Relaxed structures: Ir3Ca on amorphous Al2O3

The learned potential PET-MAD made the oxide and the electrode by melting and quenching. DFT then relaxed the atoms toward forces of 0.1 eV/Å.

A periodic stack of oxide and electrode (Al58Ca14Ir42O87), relaxed in r2SCAN:
201
Lattice="10.5 0 0 0 10.5 0 0 0 25.6983" pbc="T T T"
Al 7.2 4.339 0.014
O 10.277 10.41 0.066
O 7.782 8.657 0.229
Al 10.195 3.611 0.536
O 2.198 6.236 0.724
O 7.191 6.013 0.812
Al 0.544 6.617 0.863
O 1.496 3.473 1.196
O 4.651 1.844 1.316
O 9.349 2.166 1.294
O 4.343 4.801 1.383
O 3.106 9.839 1.416
O 10.145 5.193 1.497
O 6.866 0.379 1.591
Al 7.568 2.003 1.611
O 6.785 3.616 1.574
Al 10.198 0.637 1.715
Al 5.103 0.059 1.849
Al 7.523 9.234 1.94
O 0.595 8.044 1.994
Al 3.094 5.81 2.135
Al 5.144 3.4 2.167
O 5.739 8.848 2.251
O 1.193 1.253 2.352
Al 2.2 8.647 2.455
Al 7.259 6.166 2.588
O 9.212 9.892 2.554
O 8.114 7.71 2.795
Al 1.62 3.17 2.942
O 3.381 7.431 2.869
Al 2.672 0.67 3.164
Al 9.846 4.984 3.227
Al 9.758 8.197 3.291
O 7.687 2.083 3.438
O 4.426 0.366 3.458
O 2.392 4.895 3.491
O 8.136 4.898 3.468
Al 4.986 7.864 3.539
O 5.804 6.296 3.562
O 0.116 3.528 3.835
O 5.542 3.643 3.87
O 10.253 6.497 3.892
O 1.874 9.715 3.862
O 2.663 2.235 4.008
Al 7.366 3.64 4.47
Al 8.232 1.169 4.847
O 10.021 0.832 4.998
Al 5.162 5.016 4.975
O 10.157 8.588 5.042
O 5.044 8.858 5.028
Al 5.147 0.164 5.095
Al 10.345 2.593 5.348
Al 2.596 5.433 5.29
Al 0.702 9.981 5.262
O 4.09 6.435 5.356
O 6.82 0.48 5.546
O 8.597 2.825 5.595
Al 10.283 6.86 5.625
Al 2.959 2.464 5.765
O 3.669 4.089 5.806
O 6.623 4.646 5.929
O 4.22 1.293 6.059
O 1.258 6.071 6.152
O 1.262 2.67 6.348
Al 4.833 7.709 6.382
O 9.064 6.197 6.624
O 1.584 10.207 6.697
O 6.325 7.257 7.137
Ca 5.835 2.579 7.205
Al 7.464 5.868 7.345
O 3.72 8.22 7.548
Al 2.514 9.396 7.978
Ca 0.189 5.463 8.334
Ca 0.862 1.458 8.409
Ca 7.203 9.264 8.598
Ir 7.717 3.04 9.444
Ca 4.508 7.078 9.545
Ir 5.464 1.57 9.777
Ir 7.78 5.552 9.817
Ir 3.275 0.25 9.877
Ir 3.34 2.87 9.933
Ir 1.064 8.86 9.874
Ir 5.504 4.157 10.186
Ir 9.582 7.286 10.36
Ir 9.265 9.801 10.636
Ir 9.717 2.287 10.792
Ir 1.593 6.646 10.826
Ir 5.443 9.795 10.929
Ir 10.008 4.811 11.107
Ir 7.087 7.718 11.078
Ir 1.09 0.515 11.178
Ir 7.463 1.155 11.274
Ir 3.36 4.978 11.405
Ir 1.446 3.101 11.514
Ir 3.059 8.786 11.575
Ir 7.324 3.697 12.105
Ir 5.678 5.671 12.303
Ca 4.445 2.153 12.621
Ir 9.584 0.673 12.822
Ir 5.198 8.182 12.947
Ca 0.305 8.493 12.906
Ir 7.517 9.559 12.878
Ir 1.279 5.313 12.992
Ca 8.453 6.424 13.309
Ir 1.512 1.336 13.578
Ir 7.336 1.745 13.889
Ca 9.698 3.426 13.882
Ir 3.443 9.913 13.909
Ir 3.752 5.111 13.998
Ir 2.815 7.499 14.125
Ir 6.354 4.112 14.507
Ir 5.775 10.237 14.66
Ir 5.723 6.528 14.941
Ir 1.838 3.607 14.982
Ir 7.358 8.352 15.242
Ir 9.2 10.473 15.196
Ir 0.84 6.164 15.267
Ir 1.33 9.634 15.293
Ir 5.337 2.053 15.469
Ir 3.034 1.335 15.596
Ir 9.81 8.023 15.664
Ir 0.434 1.611 16.023
Ca 4.106 8.698 16.642
Ca 7.922 5.82 16.741
Ca 8.116 2.235 16.776
Ca 3.884 4.279 16.913
Al 0.615 4.032 17.041
O 9.436 4.339 17.698
Ca 0.45 10.028 18.066
O 1.876 4.483 18.273
O 7.235 5.298 19.073
O 3.912 8.95 19.21
Al 8.745 4.455 19.277
O 6.966 10.287 19.414
Al 2.475 5.477 19.498
O 9.551 8.389 19.486
O 8.561 2.648 19.628
O 4.232 5.706 19.558
O 1.723 7.12 19.705
O 6.317 7.873 19.8
Al 7.892 8.765 19.819
Al 5.925 6.106 19.892
Al 5.387 9.502 19.949
O 0.65 0.934 20.058
Al 7.284 1.406 20.162
O 9.911 5.484 20.305
Al 0.036 7.214 20.309
O 5.877 2.247 20.5
Al 2.987 8.156 20.477
Al 9.846 1.87 20.649
O 2.046 4.919 21.209
Al 1.816 0.649 21.337
O 8.59 0.763 21.271
O 2.026 9.359 21.312
O 5.075 10.171 21.509
O 3.027 1.787 21.586
Al 0.354 4.711 21.616
O 7.913 8.651 21.627
Al 4.643 2.278 21.697
O 6.399 5.988 21.707
O 10.303 3.073 21.835
O 3.635 7.189 21.86
O 4.672 4.077 22.092
Al 3.477 5.387 22.129
O 0.264 7.467 22.127
Al 6.804 7.551 22.441
Al 8.553 10.046 22.548
Al 6.276 4.499 22.728
O 7.647 3.395 22.832
Al 1.1 9.005 22.826
O 0.865 0.322 22.871
O 10.05 5.182 23.121
Al 5.462 10.247 23.216
O 5.442 1.745 23.266
O 5.525 8.391 23.344
O 7.198 0.01 23.527
Al 9.42 3.471 23.507
Al 9.647 6.863 23.504
O 9.686 9.107 23.557
Al 7.346 1.799 23.724
O 9.153 1.626 23.829
O 3.352 5.78 23.842
O 7.821 6.978 23.809
Al 3.929 7.532 23.763
O 2.533 8.773 24.114
Al 0.29 1.095 24.377
O 5.977 4.76 24.483
O 0.548 2.984 24.652
O 4.621 0.091 24.905
O 3.775 3.312 24.975
O 2.032 1.053 25.132
Al 4.991 1.937 25.114
O 8.839 4.089 25.164
Al 4.324 5.178 25.23
O 10.208 7.312 25.179
O 6.787 2.247 25.347
O 4.933 7.01 25.295
Al 6.735 7.267 25.322
Al 9.412 8.943 25.297
Al 2.968 10.086 25.311
Al 2.182 2.786 25.422

A periodic stack of oxide and electrode (Al58Ca14Ir42O87), relaxed in r2SCAN:
201
Lattice="10.5 0 0 0 10.5 0 0 0 26.1567" pbc="T T T"
Al 2.563 5.921 0.286
O 5.956 3.281 0.467
Al 0.118 0.535 0.626
O 3.259 4.132 0.614
O 6.011 5.739 0.627
O 8.757 4.524 0.654
O 3.783 1.32 0.783
Al 5.549 1.623 0.82
O 1.478 9.87 0.928
Al 3.296 10.091 0.942
Al 2.575 2.589 1.032
O 0.892 5.898 1.129
Al 5.464 7.41 1.193
Al 0.83 7.861 1.209
O 9.531 8.045 1.179
Al 7.046 4.452 1.316
O 3.751 6.733 1.498
O 4.719 9.393 1.73
Al 9.935 5.236 1.859
O 9.944 1.25 2.074
O 5.997 1.296 2.487
O 7.792 9.732 2.524
O 6.442 7.531 2.625
O 2.104 2.403 2.714
O 8.752 6.202 2.751
O 1.645 7.843 2.829
Al 6.062 9.996 2.821
O 7.109 3.986 3.009
Al 8.424 8.035 2.996
O 10.463 4.085 3.052
Al 0.363 2.378 3.183
Al 3.005 6.64 3.157
Al 9.042 0.291 3.48
O 2.655 5.039 3.711
O 9.777 9.112 3.756
Al 6.426 2.515 3.913
Al 2.896 3.364 4.091
Al 7.789 5.434 4.096
Al 5.877 7.457 4.316
Al 0.73 8.335 4.321
O 7.744 1.226 4.425
O 10.339 1.254 4.441
O 4.554 2.686 4.418
O 4.027 7.413 4.408
O 5.777 9.35 4.434
O 7.773 7.426 4.71
Al 0.362 4.918 4.849
O 6.075 5.685 4.798
O 0.539 6.713 4.957
O 1.3 3.268 5.114
O 9.067 4.772 5.091
O 1.792 9.125 5.49
O 6.848 3.174 5.678
Al 3.17 8.021 5.866
Al 0.338 1.942 5.963
Al 5.631 9.772 6.124
Al 7.739 1.62 6.224
Al 4.598 2.274 6.257
Al 6.131 4.707 6.292
O 3.05 1.488 6.423
O 5.914 0.981 6.543
Al 7.958 7.483 6.521
O 4.007 9.368 6.61
O 9.335 2.715 6.733
O 0.288 5.104 6.843
O 2.467 6.758 6.783
O 9.647 8.109 6.82
O 4.639 3.971 6.865
Al 9.083 4.549 6.909
Al 0.664 6.876 6.947
O 6.675 8.606 6.929
Al 2.416 10.42 6.922
O 0.601 0.536 7.018
O 7.589 5.681 6.968
O 8.428 0.356 7.353
Al 9.855 9.758 7.641
Ca 2.819 4.893 8.002
Ca 9.764 1.916 8.915
Ca 6.707 10.025 8.897
Ir 2.273 9.531 9.351
Ir 0.952 7.323 9.502
Ir 10.139 5.056 9.789
Ir 7.394 5.122 9.86
Ir 3.69 7.611 10.025
Ir 8.932 7.335 10.062
Ir 10.262 9.592 10.074
Ir 5.733 2.898 10.209
Ir 4.779 5.247 10.255
Ir 3.151 3.091 10.363
Ir 6.324 7.396 10.451
Ir 4.273 0.739 10.601
Ir 1.626 0.916 10.79
Ir 8.353 3.138 11.184
Ir 0.607 3.199 11.244
Ir 8.043 9.381 11.428
Ir 9.562 0.95 11.703
Ir 6.805 1.126 11.651
Ca 1.984 5.588 11.764
Ir 5.42 9.391 11.876
Ir 8.832 5.563 11.977
Ir 4.594 6.822 12.27
Ca 2.683 9.312 12.496
Ca 6.214 4.342 12.746
Ir 7.193 7.381 12.943
Ca 3.596 2.158 13.036
Ca 10.11 8.362 13.03
Ir 0.574 1.747 13.57
Ir 10.35 4.16 13.565
Ir 6.808 10.294 13.931
Ir 8.284 2.147 13.973
Ir 5.06 8.283 14.323
Ir 3.359 6.127 14.352
Ir 8.677 5.859 14.505
Ir 2.034 3.942 14.85
Ir 0.767 6.267 14.894
Ir 4.353 0.002 15.066
Ir 5.969 1.909 15.075
Ir 6.135 6.196 15.117
Ir 2.438 8.289 15.097
Ir 8.159 8.421 15.136
Ir 9.453 0.271 15.179
Ir 1.594 0.218 15.278
Ir 4.593 4.197 15.362
Ir 7.297 4.001 15.582
Ir 0.083 8.652 15.945
Ir 3.296 2.041 15.989
Ca 10.249 2.8 16.515
Ca 7.329 10.466 17.02
Ca 2.36 5.953 17.3
Ca 7.958 6.684 17.414
Ca 3.16 9.662 17.492
Ca 5.468 3.088 17.758
Al 10.482 10.298 18.055
O 0.073 1.618 18.607
O 3.185 7.67 18.667
O 1.4 9.681 18.955
O 9.028 9.71 19.008
O 1.33 5.112 19.318
O 6.249 6.861 19.327
Al 4.528 7.111 19.627
O 4.087 5.307 19.919
O 5.813 2.862 19.95
O 9.072 6.909 19.984
Al 2.259 8.65 20.06
Al 0.454 2.149 20.197
Al 0.134 6.013 20.248
Al 9.08 8.751 20.425
Al 2.493 4.587 20.553
Al 5.369 4.37 20.698
Al 7.345 6.712 20.671
O 1.32 7.299 20.836
O 4.112 8.401 20.815
O 2.026 2.837 20.853
O 6.917 0.511 21.214
Al 5.71 1.856 21.425
O 7.542 8.323 21.397
O 9.992 1.337 21.494
O 10.265 4.832 21.48
O 2.165 9.885 21.491
O 6.638 5.326 21.586
O 9.978 9.16 21.914
O 4.256 0.908 22.01
O 4.426 3.508 21.958
Al 8.294 1.401 22.061
O 2.696 5.377 22.23
Al 3.851 9.508 22.194
Al 2.992 2.169 22.319
O 7.117 2.713 22.4
Al 6.94 9.644 22.385
Al 0.734 10.455 22.39
Al 1.966 6.954 22.46
Al 6.97 4.343 23.111
Al 10.145 5.157 23.149
O 1.508 1.385 23.155
O 2.991 8.156 23.238
O 0.406 6.764 23.348
O 5.46 9.381 23.301
O 8.039 0.179 23.394
Al 3.832 4.614 23.473
Al 10.021 8.325 23.528
O 8.486 4.901 23.835
O 2.948 3.135 23.91
O 0.792 9.489 24.032
O 5.553 4.455 24.142
Al 1.361 2.595 24.446
O 0.263 4.008 24.413
O 8.654 8.073 24.483
Al 2.277 8.763 24.731
O 8.595 2.35 25.002
O 3.589 5.665 24.952
Al 7.975 0.8 25.057
Al 5.479 9.529 25.1
Al 9.131 3.916 25.209
O 3.715 9.574 25.418
O 6.268 0.586 25.65
Al 4.893 4.637 25.876
O 1.841 7.57 25.896
O 9.109 10.338 26.011
O 1.183 1.967 26.121
O 6.485 8.412 26.089
Al 8.399 8.616 26.1

A periodic stack of oxide and electrode (Al58Ca14Ir42O87), relaxed in r2SCAN:
201
Lattice="10.5 0 0 0 10.5 0 0 0 26.8446" pbc="T T T"
O 4.958 2.239 0.031
Al 6.237 8.404 0.042
O 0.054 7.218 0.124
O 7.144 3.974 0.281
O 6.071 10.078 0.362
Al 5.459 3.895 0.514
O 0.767 1.533 0.621
O 7.929 8.066 0.608
O 4.902 7.484 0.722
Al 0.961 3.275 0.915
Al 2.797 5.167 0.993
Al 5.87 1.087 1.105
O 0.825 9.426 1.113
Al 8.208 3.366 1.482
O 7.55 1.624 1.695
O 2.536 3.571 1.824
O 9.98 3.761 1.758
O 2.095 6.56 1.876
Al 0.636 7.758 1.887
Al 1.01 0.413 2.031
O 5.148 4.005 2.332
Al 7.993 7.67 2.344
O 4.805 1.356 2.512
Al 4.817 7.466 2.502
O 9.534 6.832 2.562
O 6.504 6.78 2.737
Al 8.225 0.434 2.822
O 10.001 0.502 2.928
Al 3.78 2.811 2.899
O 7.962 4.468 2.864
O 4.292 8.999 2.899
O 2.333 0.822 3.034
Al 9.703 5.076 3.127
Al 6.323 5.048 3.186
Al 3.874 0.051 3.336
O 7.844 9.219 3.295
O 4.042 6.351 3.709
Al 2.208 6.57 3.695
O 1.154 8.09 3.741
O 0.851 5.291 3.865
O 8.186 1.197 4.448
O 3.393 2.898 4.636
Al 9.962 0.722 4.684
O 6.352 4.989 4.919
O 4.479 0.243 4.97
O 0.323 2.166 5.098
O 9.265 4.819 5.137
Al 8.001 9.025 5.159
O 9.69 9.626 5.378
O 2.347 6.436 5.508
Al 0.719 8.558 5.528
Al 1.907 2.876 5.622
Al 0.713 5.698 5.633
O 7.834 7.41 5.649
Al 7.819 5.719 5.711
Al 4.093 6.431 5.678
Al 7.291 1.388 5.973
Al 9.798 3.326 6.021
Al 4.204 1.556 6.118
O 4.92 7.881 6.077
O 6.872 10.11 6.104
Al 5.066 9.56 6.198
O 5.819 2.412 6.25
O 0.073 7.126 6.409
O 1.68 9.708 6.389
O 0.881 4.13 6.474
Al 5.841 4.223 6.464
O 2.625 1.869 6.825
O 8.598 2.296 6.783
O 4.362 5.039 6.775
O 7.294 4.967 7.22
O 4.295 0.112 7.421
Al 2.312 0.224 7.7
Ca 7.22 7.066 8.63
Ca 0.464 6.789 8.741
Ca 7.988 3.367 8.823
Ca 3.678 4.785 9.124
Ca 9.509 10.416 9.161
Ca 4.675 10.381 9.736
Ir 3.037 7.53 9.93
Ir 1.624 0.803 10.023
Ir 5.668 3.042 10.617
Ir 6.702 5.213 10.729
Ir 5.273 7.4 10.712
Ir 9.34 5.043 10.792
Ir 1.326 9.079 10.805
Ir 7.325 9.104 10.898
Ir 7.458 1.211 11.013
Ir 9.742 2.433 10.957
Ir 9.532 7.901 11.076
Ir 3.172 2.418 11.168
Ir 1.192 3.969 11.503
Ir 1.192 6.454 11.62
Ir 9.617 10.483 12.122
Ir 5.155 1.234 12.291
Ir 2.954 0.049 12.624
Ir 7.001 6.976 12.556
Ir 3.116 7.843 12.629
Ir 5.37 9.17 12.629
Ir 0.953 1.658 12.662
Ca 4.16 4.766 12.665
Ca 7.679 3.57 13.033
Ir 9.562 6.157 13.162
Ir 0.64 8.496 13.316
Ir 7.369 0.434 13.461
Ir 8.568 8.641 13.673
Ir 1.311 5.042 13.873
Ir 5.024 6.931 14.322
Ir 9.711 1.841 14.677
Ir 1.671 0.483 14.822
Ir 3.631 9.238 14.753
Ir 7.652 6.281 14.942
Ir 9.627 4.404 15.124
Ir 2.258 7.132 15.056
Ir 6.093 9.349 15.133
Ir 1.595 2.963 15.264
Ca 4.659 1.679 15.368
Ir 5.886 4.58 15.533
Ir 3.427 4.825 15.474
Ir 10.171 7.066 15.511
Ir 10.159 9.73 15.582
Ir 7.916 0.465 15.955
Ir 7.687 2.978 16.018
Ir 8.088 8.39 16.364
Ca 4.766 7.305 17.138
Ca 10.28 1.89 17.432
Ca 1.271 5.244 17.363
Ca 8.194 5.565 17.727
Ca 7.896 9.388 18.8
O 4.12 7.5 19.537
O 9.352 2.52 19.651
O 2.385 4.932 19.689
O 7.41 4.978 19.815
O 5.876 9.858 19.845
O 1.319 7.561 20.046
Al 7.929 3.334 20.174
Al 2.801 6.542 20.151
Al 10.072 6.716 20.245
O 1.465 2.152 20.362
O 6.424 2.367 20.452
Al 4.58 8.907 20.483
O 3.075 9.986 20.478
O 9.043 8.17 20.564
Al 1.513 9.158 20.726
O 0.239 10.382 20.653
Al 6.528 0.625 20.826
Al 10.314 1.666 20.823
O 3.79 2.549 20.842
Al 2.321 3.647 20.826
O 8.233 0.373 20.933
Al 2.771 1.119 21.084
Al 5.241 3.312 21.384
O 5.245 5.086 21.456
Al 7.053 5.383 21.488
Al 9.289 9.612 21.455
O 2.963 6.486 21.947
O 7.884 3.831 21.992
O 10.371 6.335 22.104
O 4.886 8.359 22.19
O 5.691 0.471 22.358
O 10.291 2.321 22.498
O 1.422 8.726 22.453
Al 4.712 6.52 22.567
O 2.118 0.816 22.706
O 2.273 3.725 22.663
Al 1.448 6.977 22.717
O 6.764 6.566 22.76
O 9.657 9.919 23.144
O 5.178 3.103 23.189
Al 8.852 3.032 23.281
Al 1.447 2.271 23.595
Al 5.242 9.585 23.597
Al 0.941 10.099 23.564
Al 6.029 1.638 23.671
Al 3.679 3.96 23.837
Al 9.815 5.904 23.777
O 7.817 1.617 23.968
O 7.064 9.281 24.048
O 4.257 5.651 24.143
Al 7.248 7.486 24.159
O 9.377 4.333 24.256
O 0.988 6.29 24.297
Al 8.481 10.421 24.375
O 5.001 0.652 24.666
O 0.625 1.107 24.698
O 8.91 7.223 24.687
O 4.262 8.599 24.734
O 2.925 2.682 24.845
O 1.251 9.18 25.067
O 6.224 7.165 25.525
Al 3.822 1.397 25.746
Al 2.871 8.922 25.722
Al 4.491 6.627 25.805
O 9.341 9.915 25.867
Al 1.219 6.339 26.013
Al 0.759 0.109 26.218
O 2.762 7.159 26.157
Al 9.269 8.16 26.248
O 2.81 0.102 26.365
O 1.421 4.726 26.747
O 4.261 5.058 26.81

A periodic stack of oxide and electrode (Al58Ca14Ir42O87), relaxed in r2SCAN:
201
Lattice="10.5 0 0 0 10.5 0 0 0 26.6244" pbc="T T T"
Al 3.018 1.146 0.201
O 3.959 2.692 0.22
O 7.278 9.402 0.157
Al 1.343 5.344 0.422
O 4.979 7.408 0.434
Al 8.601 5.183 0.502
O 4.335 10.3 0.565
Al 5.653 3.071 0.748
O 7.896 3.508 0.738
Al 3.703 8.663 0.717
O 6.467 1.532 0.89
O 9.109 0.631 1.011
O 7.542 6.368 0.993
Al 9.127 9.392 0.976
O 0.517 9.502 1.044
Al 6.064 10.35 0.992
O 10.214 4.969 1.09
O 1.604 6.964 1.125
Al 0.45 0.856 1.423
O 5.173 4.695 1.581
Al 5.98 6.395 1.603
Al 8.287 1.988 1.809
O 2.279 1.11 1.918
O 1.918 4.37 1.915
O 10.112 2.388 2.204
Al 3.584 4.534 2.423
O 3.26 8.627 2.452
O 8.735 8.748 2.549
Al 0.277 3.935 2.554
O 5.995 9.552 2.612
Al 2.147 7.263 2.773
O 7.313 1.97 3.25
O 6.188 7.061 3.246
O 3.483 6.117 3.257
Al 2.939 1.635 3.431
O 3.797 3.228 3.558
Al 7.287 8.683 3.62
Al 4.458 9.37 3.564
O 0.232 10.234 3.72
O 0.761 7.341 3.831
O 4.308 0.584 3.865
Al 9.995 8.666 3.886
Al 6.16 1.193 4.269
O 0.042 4.301 4.261
Al 4.86 6.628 4.337
O 1.56 2.102 4.446
O 8.533 8.112 4.817
O 4.54 8.246 4.939
O 6.951 10.21 4.92
Al 0.458 0.782 5.043
O 5.288 5.093 5.116
Al 4.484 3.497 5.223
Al 1.623 3.695 5.443
O 5.566 2.221 5.518
Al 0.724 6.811 5.613
Al 9.646 4.41 5.828
O 1.78 5.471 5.866
O 9.488 1 6.064
O 0.439 8.466 6.102
O 8.046 3.889 6.221
O 9.647 6.153 6.217
O 3.151 3.336 6.308
Al 6.625 4.962 6.32
Al 7.957 0.122 6.385
Al 8.427 7.527 6.497
O 1.358 0.504 6.576
O 0.337 3.325 6.668
O 6.876 6.646 6.673
Ca 5.359 8.429 7.275
O 7.974 9.08 7.293
Al 1.347 9.35 7.323
Al 0.187 1.633 7.487
O 7.157 1.2 7.553
O 5.967 3.934 7.575
Al 7.509 2.928 7.823
Ca 4.532 2.05 7.862
Ca 1.756 4.757 8.216
Ir 2.705 8.047 8.947
Ca 5.966 5.337 9.348
Ca 7.765 10.233 9.447
Ir 1.123 9.915 9.731
Ir 3.751 10.205 9.728
Ir 10.103 1.744 9.773
Ir 2.092 1.852 9.961
Ir 8.427 3.686 9.976
Ir 8.967 6.019 10.104
Ir 0.746 7.021 10.153
Ir 4.937 7.902 10.226
Ir 3.706 3.749 10.363
Ir 3.169 6.111 10.591
Ir 6.148 2.734 10.927
Ir 7.256 7.643 10.974
Ir 5.474 10.065 11.547
Ir 10.122 10.435 11.624
Ir 3.98 1.536 11.741
Ca 0.435 3.969 11.737
Ir 8.395 1.834 11.793
Ir 9.6 7.798 11.988
Ir 1.488 6.444 12.499
Ca 2.409 9.139 12.486
Ir 1.566 1.347 12.624
Ca 7.503 4.782 12.634
Ir 7.729 9.662 12.629
Ca 3.722 4.339 13.121
Ir 6.251 1.368 13.21
Ca 5.29 7.684 13.345
Ir 9.761 1.793 14.01
Ir 9.967 9.417 13.974
Ir 3.624 1.39 14.305
Ir 10.039 6.76 14.322
Ir 1.514 2.899 14.709
Ir 9.931 4.269 14.683
Ir 7.848 8.14 14.799
Ir 1.745 5.542 14.881
Ir 5.491 3.045 14.991
Ir 1.313 0.294 15.083
Ir 7.996 0.262 15.098
Ir 7.888 5.665 15.238
Ir 7.923 2.907 15.364
Ir 5.432 5.414 15.404
Ir 1.381 8.117 15.477
Ir 3.538 9.52 15.515
Ir 5.584 0.569 15.709
Ir 3.627 7.02 15.897
Ir 5.801 8.517 16.078
Ir 9.835 9.384 16.446
Ca 3.438 3.614 16.923
Ca 9.999 1.696 17.055
Ca 6.598 6.359 17.847
Ca 1.933 9.373 18.072
O 8.58 5.499 18.465
O 9.867 2.533 19.219
O 3.546 3.617 19.346
Al 9.297 4.179 19.342
Al 9.479 6.766 19.25
O 0.16 8.04 19.289
O 2.193 0.762 19.772
O 8.118 0.331 20.03
O 0.007 5.323 19.995
O 8.029 7.623 20.086
Al 2.618 2.418 20.247
O 5.897 5.697 20.177
Al 8.747 1.856 20.438
Al 4.344 4.772 20.415
O 8.009 3.561 20.502
Al 8.277 9.306 20.752
Al 0.637 8.302 20.919
O 2.343 8.787 20.878
O 3.074 5.911 20.951
Al 1.369 5.297 21.136
Al 2.936 10.495 21.21
Al 6.811 4.536 21.275
Al 6.593 7.216 21.253
O 1.701 3.522 21.373
O 3.554 1.672 21.605
O 5.297 3.71 21.66
O 9.854 9.248 21.679
O 4.971 7.739 21.803
O 0.798 6.842 21.91
Al 3.239 7.498 21.852
O 7.012 8.945 21.964
O 8.978 1.754 22.24
O 7.257 5.88 22.349
Al 4.836 2.261 22.667
O 3.757 9.892 22.653
Al 5.448 9.297 22.793
O 6.071 1.005 23.052
Al 2.123 3.381 23.129
O 9.671 4.755 23.219
Al 7.794 0.994 23.447
Al 9.669 2.986 23.382
O 1.827 5.11 23.366
Al 9.819 9.107 23.448
Al 0.302 6.16 23.572
O 2.772 7.623 23.565
O 9.435 7.354 23.678
O 0.817 2.359 23.788
O 3.733 3.116 23.85
Al 8.177 6.06 23.886
O 0.739 9.842 24.123
O 8.361 9.918 24.122
Al 3.186 9.298 24.372
O 8.39 2.33 24.525
O 5.007 8.804 24.504
Al 2.661 6.162 24.656
Al 1.245 0.888 24.798
O 4.445 5.818 24.792
O 7.074 7.234 24.777
O 2.968 0.51 25.006
O 8.364 5.001 25.347
O 0.928 6.558 25.31
Al 5.382 7.229 25.266
Al 4.118 3.976 25.419
Al 7.962 8.636 25.391
Al 7.594 3.435 25.586
O 5.885 3.637 25.643
O 2.576 4.784 25.919
O 2.598 8.538 25.974
O 9.511 8.296 26.181
O 1.146 1.422 26.442
Al 0.851 8.155 26.493
